Relaxed structures: TeAsI

The Te and I atoms of TeAsI were arranged in different patterns on the sites that they share. All patterns used one cell of 12 atoms with 8 of these sites, and the atoms and the lattice relaxed.

TeAsI (P21/m), relaxed in rev-vdW-DF2 (VASP):
{"group": "P2_1/m", "cell": {"a": 6.787, "b": 4.06, "c": 7.115, "beta": 91.35}, "sites": [["As", "2e", 0.0069, 0.25, 0.2278], ["I", "2e", 0.2724, 0.25, 0.5959], ["Te", "2e", 0.2452, 0.75, 0.0821]]}

TeAsI (Pm), Pm order with 67% unlike pairs, relaxed in HSE06+D3 (VASP):
{"group": "Pm", "cell": {"a": 6.693, "b": 4.023, "c": 7.306, "beta": 91.16}, "sites": [["As", "1a", 0.968, 0, 0.1995], ["As", "1b", 0.0304, 0.5, 0.73], ["I", "1b", 0.2541, 0.5, 0.0926], ["I", "1b", 0.7484, 0.5, 0.4417], ["Te", "1a", 0.2595, 0, 0.6061], ["Te", "1a", 0.7396, 0, 0.9302]]}

TeAsI (Pm), Pm order with 67% unlike pairs, relaxed in rev-vdW-DF2 (VASP):
{"group": "Pm", "cell": {"a": 6.583, "b": 4.07, "c": 7.224, "beta": 90.4}, "sites": [["As", "1a", 0.9662, 0, 0.2111], ["As", "1b", 0.0326, 0.5, 0.7376], ["I", "1b", 0.2647, 0.5, 0.0924], ["I", "1b", 0.7322, 0.5, 0.4373], ["Te", "1a", 0.2683, 0, 0.597], ["Te", "1a", 0.736, 0, 0.9245]]}

TeAsI (Pm), Pm order with 67% unlike pairs, relaxed in r2SCAN+D3(BJ) (VASP):
{"group": "Pm", "cell": {"a": 6.691, "b": 4.039, "c": 7.283, "beta": 90.89}, "sites": [["As", "1a", 0.9637, 0, 0.2023], ["As", "1b", 0.0348, 0.5, 0.7325], ["I", "1b", 0.2581, 0.5, 0.0938], ["I", "1b", 0.7409, 0.5, 0.441], ["Te", "1a", 0.2628, 0, 0.6024], ["Te", "1a", 0.7397, 0, 0.928]]}

TeAsI (C2), relaxed in rev-vdW-DF2 (VASP):
{"group": "C2", "cell": {"a": 13.393, "b": 8.206, "c": 9.698, "beta": 132.82}, "sites": [["As", "2a", 0, 0.0202, 0], ["As", "2a", 0, 0.4916, 0], ["As", "4c", 0.2235, 0.2699, 0.4704], ["I", "4c", 0.0346, 0.9876, 0.3316], ["I", "4c", 0.2233, 0.7423, 0.1624], ["Te", "4c", 0.0361, 0.4941, 0.3316], ["Te", "4c", 0.2012, 0.2502, 0.1626]]}

TeAsI (C2), relaxed in r2SCAN+D3(BJ) (VASP):
{"group": "C2", "cell": {"a": 13.586, "b": 8.207, "c": 9.732, "beta": 133.1}, "sites": [["As", "2b", 0, 0.2424, 0.5], ["As", "2b", 0, 0.7731, 0.5], ["As", "4c", 0.2179, 0.023, 0.9651], ["I", "4c", 0.0379, 0.7369, 0.8315], ["I", "4c", 0.2202, 0.4899, 0.6604], ["Te", "4c", 0.0372, 0.2411, 0.8292], ["Te", "4c", 0.1959, 0.0012, 0.6611]]}

TeAsI (Cm), Pm order with 50% unlike pairs, relaxed in HSE06+D3 (VASP):
{"group": "Cm", "cell": {"a": 6.967, "b": 4.022, "c": 6.793, "beta": 90.01}, "sites": [["As", "2a", 0.5, 0, 0.0194], ["I", "2a", 0.1667, 0, 0.7366], ["Te", "2a", 0.3334, 0.5, 0.2439]]}

TeAsI (started in Cm), Pm order with 50% unlike pairs, relaxed in rev-vdW-DF2 (VASP):
{"group": "P3m1", "cell": {"a": 4.062, "c": 6.664}, "sites": [["As", "1c", "2/3", "1/3", 0.0205], ["I", "1b", "1/3", "2/3", 0.7247], ["Te", "1a", 0, 0, 0.2548]]}

TeAsI (Cm), Pm order with 50% unlike pairs, relaxed in r2SCAN+D3(BJ) (VASP):
{"group": "Cm", "cell": {"a": 6.999, "b": 4.041, "c": 6.759, "beta": 90.01}, "sites": [["As", "2a", 0.5, 0.5, 0.9796], ["I", "2a", 0.1667, 0.5, 0.2684], ["Te", "2a", 0.3333, 0, 0.752]]}
